Relaxed surfaces of BiSb3Y4 (Pm-3m)

Miller indices refer to the conventional cell with roughly a = 6.2 Å. A slab's termination, or an adsorbate's site, needn't be the most stable one. Unless it was free, the lattice is the bulk crystal's, which may come from another functional.

A (111) slab (3 Bi, 9 Sb and 12 Y atoms), relaxed in RPBE with the first 16 atoms held:
24
Lattice="8.905 0 0 4.4525 7.712 0 0 0 28.0241" pbc="T T F"
Y 0 0 11.285
Y 4.453 0 11.285
Y 2.226 3.856 11.285
Y 6.679 3.856 11.285
Bi 4.453 2.571 13.103
Sb 8.905 2.571 13.103
Sb 6.679 6.427 13.103
Sb 11.131 6.427 13.103
Y 2.226 1.285 14.921
Y 6.679 1.285 14.921
Y 4.453 5.141 14.921
Y 8.905 5.141 14.921
Bi 0 0 16.739
Sb 4.453 0 16.739
Sb 2.226 3.856 16.739
Sb 6.679 3.856 16.739
Y 11.179 6.454 8.258
Bi 8.814 5.089 9.371
Sb 6.678 1.336 9.512
Sb 4.496 5.116 9.512
Y 4.231 2.443 18.338
Y 9.149 2.476 18.377
Y 6.719 6.685 18.377
Sb 2.244 1.295 20.278

A (111) slab (3 Bi, 9 Sb and 12 Y atoms), relaxed in RPBE with the first 12 atoms held:
24
Lattice="8.905 0 0 4.4525 7.712 0 0 0 28.0241" pbc="T T F"
Y 11.179 6.454 7.008
Bi 8.814 5.089 8.121
Sb 6.678 1.336 8.262
Sb 4.496 5.116 8.262
Y 0 0 10.035
Y 4.453 0 10.035
Y 2.226 3.856 10.035
Y 6.679 3.856 10.035
Bi 4.453 2.571 11.853
Sb 8.905 2.571 11.853
Sb 6.679 6.427 11.853
Sb 11.131 6.427 11.853
Y 2.194 1.267 13.658
Y 6.705 1.294 13.682
Y 8.901 5.139 13.662
Y 4.473 5.16 13.682
Sb 11.142 3.969 15.417
Sb 9.008 7.665 15.417
Bi 13.181 7.61 15.574
Sb 6.712 3.875 15.762
Y 4.211 2.431 17.018
Y 9.221 2.467 17.091
Y 6.747 6.752 17.091
Sb 2.293 1.324 19.029

A (111) slab (3 Bi, 9 Sb and 12 Y atoms), relaxed in RPBE with the first 12 atoms held:
24
Lattice="8.905 0 0 4.4525 7.712 0 0 0 28.0241" pbc="T T F"
Sb 2.244 1.295 6.496
Y 4.231 2.443 8.436
Y 9.149 2.476 8.397
Y 6.719 6.685 8.397
Bi 0 0 10.035
Sb 4.453 0 10.035
Sb 2.226 3.856 10.035
Sb 6.679 3.856 10.035
Y 2.226 1.285 11.853
Y 6.679 1.285 11.853
Y 4.453 5.141 11.853
Y 8.905 5.141 11.853
Sb 11.129 6.425 13.535
Sb 8.941 2.567 13.718
Sb 6.694 6.46 13.718
Bi 4.412 2.547 13.757
Y 13.206 7.624 15.402
Y 6.704 3.871 15.544
Y 11.108 4.071 15.459
Y 9.079 7.584 15.459
Sb 6.704 1.331 17.284
Sb 4.505 5.14 17.284
Bi 8.829 5.098 17.481
Y 11.208 6.471 18.571

A (111) slab with H added as an adsorbate (3 Bi, 1 H, 9 Sb and 12 Y atoms), relaxed in RPBE with the first 12 atoms held:
25
Lattice="8.905 0 0 4.4525 7.712 0 0 0 28.0241" pbc="T T F"
Sb 2.244 1.295 6.496
Y 4.231 2.443 8.436
Y 9.149 2.476 8.397
Y 6.719 6.685 8.397
Bi 0 0 10.035
Sb 4.453 0 10.035
Sb 2.226 3.856 10.035
Sb 6.679 3.856 10.035
Y 2.226 1.285 11.853
Y 6.679 1.285 11.853
Y 4.453 5.141 11.853
Y 8.905 5.141 11.853
Bi 4.46 2.575 13.682
Sb 8.894 2.585 13.657
Sb 6.686 6.41 13.657
Sb 11.123 6.421 13.684
Y 0.086 0.049 15.494
Y 4.366 0.019 15.531
Y 2.199 3.771 15.53
Y 6.695 3.866 15.55
H 2.213 1.278 16.014
Sb 6.684 1.328 17.285
Sb 4.491 5.123 17.286
Bi 8.824 5.095 17.477
Y 11.207 6.467 18.581

A (111) slab with H added as an adsorbate (3 Bi, 1 H, 9 Sb and 12 Y atoms), relaxed in RPBE with the first 12 atoms held:
25
Lattice="8.905 0 0 4.4525 7.712 0 0 0 28.0241" pbc="T T F"
Y 11.179 6.454 7.008
Bi 8.814 5.089 8.121
Sb 6.678 1.336 8.262
Sb 4.496 5.116 8.262
Y 0 0 10.035
Y 4.453 0 10.035
Y 2.226 3.856 10.035
Y 6.679 3.856 10.035
Bi 4.453 2.571 11.853
Sb 8.905 2.571 11.853
Sb 6.679 6.427 11.853
Sb 11.131 6.427 11.853
Y 8.888 5.132 13.638
Y 6.764 1.239 13.741
Y 2.184 1.261 13.697
Y 4.455 5.239 13.741
Sb 11.114 3.978 15.405
Sb 9.002 7.636 15.405
Sb 6.596 3.808 15.526
Bi 13.325 7.693 15.761
Y 4.163 2.403 16.995
Y 9.053 2.862 17.265
Y 7.005 6.409 17.265
H 8.179 4.722 18.158
Sb 2.176 1.256 18.901
